Relaxed structures from a DFT study of an O vacancy in a stack of monoclinic HfO2(010) between Mo(110) electrodes

They can include metastable forms and reference structures, such as a clean host or a free molecule. Learned potentials proposed many of the starting structures, and made any amorphous part.

A periodic cell (Hf56Mo75O111), relaxed in r2SCAN:
242
Lattice="10.59 0 0 -1.6816 10.0883 0 0.6864 0.2743 29.7696" pbc="T T T"
Mo 9.105 0.128 0.038
Mo 3.662 1.59 -0.001
Mo 6.873 7.524 0.011
Mo 9.207 2.958 0.145
Mo 1.446 6.309 0.078
Mo 6.682 4.96 0.182
Mo 5.009 0.579 2.081
Mo 7.67 1.231 2.144
Mo 5.209 3.218 2.119
Mo 2.778 5.285 2.124
Mo 0.319 7.281 2.142
Mo 3.048 7.976 2.115
Mo 5.76 8.637 2.135
Mo 0.604 9.971 2.142
Mo -0.168 1.899 2.215
Mo 2.505 2.61 2.178
Mo 7.955 3.931 2.188
Mo 0.038 4.617 2.207
Mo 5.436 5.915 2.184
Mo 8.218 6.651 2.174
Mo 8.473 9.317 2.175
Mo 3.752 1.586 4.347
Mo 1.813 8.979 4.323
Mo 8.905 0.225 4.404
Mo 1.038 0.901 4.38
Mo 6.453 2.256 4.357
Mo 9.165 2.921 4.398
Mo 1.293 3.594 4.368
Mo 3.995 4.277 4.364
Mo 6.707 4.951 4.391
Mo 9.432 5.617 4.402
Mo 1.538 6.273 4.37
Mo 4.26 6.966 4.353
Mo 6.978 7.628 4.373
Mo -0.906 8.308 4.409
Mo 4.516 9.649 4.367
Mo 3.005 7.952 6.515
Mo 4.98 0.547 6.559
Mo 7.69 1.253 6.572
Mo 10.399 1.901 6.617
Mo 2.56 2.605 6.56
Mo 5.237 3.269 6.58
Mo 7.94 3.943 6.622
Mo 0.054 4.616 6.603
Mo 2.754 5.279 6.561
Mo 5.496 5.968 6.597
Mo 0.329 7.32 6.587
Mo 5.726 8.641 6.621
Mo 8.443 9.309 6.621
Mo 0.588 10.016 6.584
Mo 8.159 6.621 6.669
Mo 4.059 7.035 8.634
Mo 1.139 0.907 8.676
Mo 6.39 2.245 8.678
Mo 9.202 2.856 8.729
Mo 9.527 5.597 8.748
Mo 1.829 8.957 8.692
Mo 8.807 0.191 8.793
Mo 3.831 1.657 8.823
Mo 1.409 3.544 8.754
Mo 3.949 4.341 8.795
Mo -0.904 8.311 8.781
Mo 4.57 9.704 8.767
Mo 6.48 5.031 8.875
Mo 1.431 6.164 8.917
Mo 7.058 7.628 8.908
O 3.507 8.562 10.267
O 6.81 3.487 10.381
O 9.403 4.217 10.374
O 0.471 9.17 10.36
O 9.062 1.479 10.514
O 6.746 6.269 10.666
O 3.579 1.445 10.825
O 1.473 6.482 10.968
Hf 5.062 7.413 11.235
Hf 0.02 2.665 11.301
Hf 5.217 2.563 11.396
Hf -0.298 7.413 11.38
Hf 2.66 4.939 11.612
Hf 7.903 4.757 11.733
Hf 2.098 9.744 11.733
Hf 7.435 9.924 11.787
O 5.522 0.768 12.3
O 0.252 0.854 12.285
O 4.423 5.878 12.317
O 9.645 5.858 12.438
O 1.335 3.559 12.638
O 6.013 8.544 12.667
O 3.962 3.48 12.82
O 8.643 8.496 12.795
O 9.26 3.414 12.866
O 6.59 3.485 12.864
O 0.714 8.486 12.851
O 3.329 8.456 12.96
O 8.118 0.856 13.234
O 2.871 0.799 13.292
O 7.134 5.896 13.28
O 1.944 5.836 13.405
Hf 0.135 4.873 13.911
Hf 5.376 4.881 13.911
Hf -0.576 9.874 13.875
Hf 4.677 9.851 13.882
Hf 2.744 2.57 14.305
Hf 8.017 2.595 14.342
Hf 7.276 7.629 14.315
Hf 1.994 7.62 14.368
O 0.974 1.561 14.901
O 5.412 6.655 14.927
O 6.269 1.528 14.952
O 0.128 6.615 14.968
O 8.679 9.026 15.344
O 1.506 3.958 15.449
O 4.151 3.978 15.364
O 9.452 3.988 15.375
O 3.388 9.043 15.428
O 6.043 9.02 15.412
O 6.786 3.993 15.475
O 0.723 9.025 15.474
O 3.622 1.573 15.863
O 8.932 1.558 15.853
O 2.8 6.605 15.934
O 8.086 6.604 15.86
Hf 0.105 2.592 16.475
Hf 5.396 2.587 16.488
Hf -0.718 7.642 16.497
Hf 4.578 7.633 16.511
Hf 2.813 4.832 16.935
Hf 8.107 4.843 16.931
Hf 1.995 9.895 16.934
Hf 7.291 9.894 16.913
O 10.738 0.839 17.545
O 4.604 5.861 17.55
O 5.425 0.855 17.582
O 9.879 5.883 17.564
O 6.692 3.447 17.974
O 1.389 3.452 17.97
O 9.34 3.451 18.036
O 0.565 8.501 17.981
O 5.859 8.508 17.957
O 8.501 8.505 18.042
O 4.043 3.453 18.055
O 3.212 8.502 18.066
O 8.079 0.833 18.44
O 2.779 0.842 18.459
O 1.949 5.871 18.475
O 7.234 5.884 18.456
Hf 5.47 4.842 19.09
Hf 0.173 4.853 19.086
Hf -0.661 9.896 19.084
Hf 4.628 9.888 19.093
Hf 2.753 2.595 19.531
Hf 8.063 2.582 19.516
Hf 1.916 7.636 19.53
Hf 7.207 7.635 19.518
O 5.435 6.603 20.144
O 1.008 1.539 20.185
O 6.313 1.54 20.184
O 0.143 6.605 20.151
O 9.476 3.979 20.548
O 4.184 3.984 20.574
O 6.835 3.98 20.636
O 3.331 9.027 20.559
O 8.64 9.027 20.552
O 1.534 3.979 20.668
O 0.686 9.018 20.665
O 5.982 9.016 20.651
O 8.978 1.535 21.016
O 3.649 1.562 21.04
O 2.789 6.585 21.061
O 8.08 6.604 21.052
Hf 0.111 2.603 21.687
Hf 5.412 2.594 21.677
Hf 4.544 7.618 21.687
Hf 9.844 7.637 21.682
Hf 8.112 4.843 22.111
Hf 2.832 4.858 22.145
Hf 1.946 9.911 22.129
Hf 7.272 9.882 22.106
O 9.896 5.871 22.714
O 5.372 0.858 22.778
O 4.613 5.862 22.757
O 10.681 0.891 22.858
O 6.711 3.437 23.144
O 1.4 3.458 23.195
O 9.341 3.452 23.181
O 0.503 8.541 23.201
O 3.138 8.489 23.175
O 5.817 8.469 23.176
O 8.471 8.491 23.209
O 4.067 3.457 23.261
O 8.043 0.809 23.576
O 2.718 0.872 23.65
O 1.984 5.884 23.713
O 7.264 5.858 23.692
Hf 4.578 9.868 24.241
Hf 5.497 4.808 24.316
Hf 0.159 4.879 24.275
Hf -0.716 9.886 24.311
Hf 8.116 2.55 24.672
Hf 2.8 2.633 24.713
Hf 7.169 7.633 24.708
Hf 1.855 7.679 24.733
O 0.076 6.642 25.266
O 6.433 1.446 25.369
O 5.399 6.566 25.374
O 3.321 8.961 25.637
O 9.477 3.983 25.657
O 8.53 9.03 25.693
O 1.323 1.358 25.761
O 6.864 3.839 25.815
O 4.199 4.052 25.792
O 1.514 3.941 25.891
O 0.577 8.972 25.938
O 5.903 8.962 25.888
O 9.29 1.473 26.021
O 3.903 1.66 26.078
O 7.982 6.657 26.313
O 2.644 6.676 26.376
Hf 4.437 7.677 26.797
Hf 9.767 7.609 26.894
Hf 5.635 2.344 27.03
Hf 10.774 2.667 27.019
Hf 2.789 0.42 27.239
Hf 8.157 4.829 27.202
Hf 2.926 4.864 27.178
Hf 7.096 10.017 27.173
O 9.992 5.716 27.634
O 7.154 1.12 27.865
O 9.031 3.128 28.04
O 4.516 5.988 28.04
O 4.636 0.572 28.123
O 6.514 4.043 28.345
O 8.54 8.904 28.3
Mo 7.45 2.4 29.57
Mo 4.644 4.444 29.615
Mo 10.144 5.962 29.628
Mo -0.171 8.64 29.645
Mo 1.673 1.327 29.695
Mo 1.98 3.89 29.723
Mo 5.045 7.265 29.695
Mo 2.411 9.244 29.703
Mo 5.247 9.916 29.684

A periodic cell (Hf56Mo75O111), relaxed in r2SCAN:
242
Lattice="10.59 0 0 -1.6816 10.0883 0 0.6864 0.2743 29.7696" pbc="T T T"
Mo 4.166 6.971 -0.001
Mo 8.934 0.095 0.072
Mo 6.236 2.174 0.053
Mo 3.716 4.305 0.115
Mo 6.575 4.929 0.078
Mo 1.257 6.309 0.097
Mo 4.789 0.523 2.136
Mo 7.776 3.897 2.143
Mo 7.496 1.198 2.15
Mo 10.23 1.877 2.184
Mo 2.319 2.557 2.188
Mo 5.031 3.209 2.164
Mo -0.175 4.563 2.171
Mo 2.57 5.245 2.151
Mo 5.31 5.912 2.207
Mo 8.004 6.621 2.177
Mo 0.125 7.245 2.157
Mo 2.855 7.936 2.174
Mo 5.568 8.616 2.151
Mo 8.3 9.274 2.192
Mo 0.399 9.95 2.179
Mo 8.739 0.206 4.401
Mo 0.859 0.881 4.376
Mo 3.571 1.556 4.373
Mo 6.291 2.229 4.361
Mo 8.996 2.901 4.395
Mo 1.111 3.569 4.377
Mo 3.827 4.25 4.37
Mo 6.54 4.919 4.403
Mo 9.251 5.579 4.398
Mo 1.348 6.245 4.39
Mo 4.09 6.937 4.37
Mo 6.816 7.604 4.383
Mo -1.091 8.279 4.418
Mo 1.631 8.944 4.36
Mo 4.346 9.623 4.378
Mo 2.849 7.926 6.537
Mo 4.829 0.526 6.573
Mo 7.542 1.23 6.577
Mo 10.233 1.881 6.63
Mo 2.401 2.584 6.567
Mo 5.082 3.244 6.596
Mo 7.789 3.925 6.623
Mo -0.105 4.597 6.612
Mo 2.605 5.255 6.565
Mo 5.342 5.946 6.609
Mo 0.17 7.29 6.594
Mo 5.574 8.62 6.634
Mo 8.286 9.288 6.634
Mo 0.428 9.986 6.603
Mo 8.012 6.601 6.687
Mo 0.985 0.894 8.678
Mo 6.269 2.221 8.67
Mo 9.059 2.839 8.749
Mo 1.286 3.522 8.736
Mo 3.935 6.989 8.665
Mo 1.671 8.948 8.687
Mo 8.661 0.174 8.818
Mo 3.828 4.311 8.806
Mo 9.401 5.595 8.756
Mo -1.044 8.299 8.825
Mo 4.437 9.686 8.769
Mo 3.697 1.639 8.863
Mo 6.35 5.006 8.896
Mo 1.325 6.158 8.916
Mo 6.914 7.601 8.916
O 3.408 8.536 10.277
O 6.786 3.465 10.356
O 9.383 4.201 10.37
O 0.401 9.16 10.394
O 9.017 1.463 10.529
O 6.649 6.247 10.675
O 3.529 1.445 10.861
O 1.409 6.436 10.965
Hf -0.012 2.649 11.316
Hf 4.988 7.447 11.27
Hf 5.199 2.552 11.399
Hf -0.335 7.414 11.402
Hf 2.651 4.936 11.604
Hf 7.878 4.766 11.712
Hf 2.091 9.728 11.719
Hf 7.444 9.895 11.777
O 0.255 0.844 12.282
O 5.523 0.754 12.288
O 4.408 5.873 12.333
O 9.626 5.843 12.452
O 1.325 3.56 12.616
O 6.032 8.536 12.672
O 3.96 3.476 12.823
O 6.586 3.485 12.848
O 8.669 8.48 12.796
O 9.254 3.406 12.855
O 3.368 8.434 12.939
O 0.738 8.474 12.856
O 8.136 0.845 13.231
O 2.894 0.787 13.308
O 7.141 5.896 13.276
O 1.96 5.834 13.4
Hf 0.152 4.877 13.9
Hf 5.39 4.886 13.903
Hf -0.549 9.877 13.874
Hf 4.704 9.858 13.873
Hf 2.778 2.561 14.318
Hf 8.043 2.591 14.339
Hf 7.304 7.623 14.318
Hf 2.026 7.614 14.366
O 6.299 1.532 14.945
O 1.005 1.564 14.898
O 5.447 6.657 14.933
O 0.166 6.618 14.964
O 8.717 9.033 15.34
O 1.549 3.963 15.444
O 4.193 3.984 15.37
O 9.493 3.993 15.368
O 3.426 9.046 15.417
O 6.08 9.024 15.413
O 6.83 3.996 15.467
O 0.763 9.028 15.477
O 8.977 1.567 15.846
O 3.671 1.579 15.867
O 2.844 6.615 15.934
O 8.137 6.607 15.85
Hf 0.155 2.61 16.476
Hf 5.451 2.603 16.493
Hf 4.627 7.649 16.513
Hf -0.667 7.654 16.497
Hf 2.871 4.839 16.932
Hf 8.162 4.851 16.922
Hf 2.053 9.897 16.929
Hf 7.346 9.902 16.902
O 10.796 0.856 17.545
O 5.49 0.867 17.583
O 4.66 5.883 17.553
O 9.941 5.897 17.561
O 1.46 3.469 17.964
O 6.762 3.469 17.966
O 9.41 3.469 18.023
O 0.63 8.511 17.982
O 5.919 8.524 17.96
O 8.565 8.518 18.027
O 4.118 3.472 18.05
O 3.278 8.522 18.079
O 8.15 0.844 18.433
O 2.853 0.855 18.446
O 7.298 5.918 18.439
O 2.032 5.893 18.48
Hf 0.258 4.887 19.081
Hf 5.556 4.886 19.085
Hf -0.588 9.907 19.068
Hf 4.703 9.907 19.09
Hf 2.856 2.6 19.524
Hf 8.164 2.598 19.507
Hf 7.287 7.662 19.522
Hf 1.998 7.648 19.55
O 1.128 1.541 20.185
O 6.426 1.555 20.179
O 0.237 6.632 20.161
O 5.524 6.637 20.176
O 9.594 3.997 20.534
O 8.717 9.065 20.533
O 1.649 4.001 20.646
O 4.298 4.008 20.568
O 6.947 4.012 20.604
O 3.425 9.056 20.595
O 0.775 9.044 20.673
O 6.066 9.036 20.677
O 3.778 1.578 21.019
O 9.104 1.563 20.99
O 8.198 6.624 21.01
O 2.892 6.633 21.084
Hf 0.249 2.609 21.666
Hf 5.547 2.622 21.656
Hf -0.664 7.697 21.697
Hf 4.646 7.684 21.735
Hf 2.966 4.867 22.114
Hf 8.239 4.886 22.075
Hf 2.038 9.926 22.132
Hf 7.332 9.921 22.119
O 10 5.929 22.723
O 5.478 0.899 22.782
O 4.715 5.919 22.761
O 10.724 0.944 22.903
O 6.884 3.459 23.095
O 9.53 3.521 23.128
O 1.6 3.451 23.162
O 4.247 3.511 23.229
O 8.51 8.535 23.154
O 0.564 8.571 23.231
O 3.218 8.582 23.32
O 5.841 8.573 23.274
O 2.743 0.924 23.538
O 8.033 0.912 23.498
O 7.349 5.938 23.61
O 2.103 5.92 23.657
Hf 0.354 4.901 24.211
Hf 5.668 4.863 24.252
Hf -0.631 9.948 24.36
Hf 4.607 10.057 24.356
Hf 8.439 2.577 24.607
Hf 3.085 2.564 24.675
Hf 7.273 7.675 24.745
Hf 1.961 7.639 24.778
O 0.242 6.588 25.313
O 4.655 1.346 25.374
O 5.534 6.549 25.404
O 7.112 3.883 25.618
O 9.769 3.952 25.63
O 8.758 8.876 25.602
O 9.798 1.334 25.735
O 7.148 1.354 25.721
O 1.773 3.89 25.793
O 4.449 3.95 25.818
O 1.843 1.315 25.925
O 0.734 8.927 25.918
O 3.383 9.013 25.914
O 6.062 8.947 26.051
O 2.834 6.575 26.333
O 8.12 6.56 26.255
Hf 5.871 2.566 26.817
Hf 0.476 2.637 26.903
Hf 4.596 7.604 26.88
Hf 9.83 7.621 26.884
Hf 1.901 10.27 26.974
Hf 8.594 0.393 27.174
Hf 8.38 4.743 27.166
Hf 3.069 4.776 27.216
O 4.096 2.07 27.653
O 9.125 2.796 27.704
O 10.093 5.726 27.662
O 6.825 1.12 28.071
O 4.576 5.885 28.098
O 6.682 3.964 28.181
O 8.317 8.98 28.233
Mo 1.594 1.235 29.748
Mo 4.091 1.839 29.699
Mo 9.681 3.073 29.714
Mo 1.682 3.829 29.682
Mo 9.899 5.885 29.661
Mo 7.386 7.806 29.712
Mo -0.432 8.604 29.676
Mo 2.258 9.236 29.731
Mo 4.92 9.879 29.719
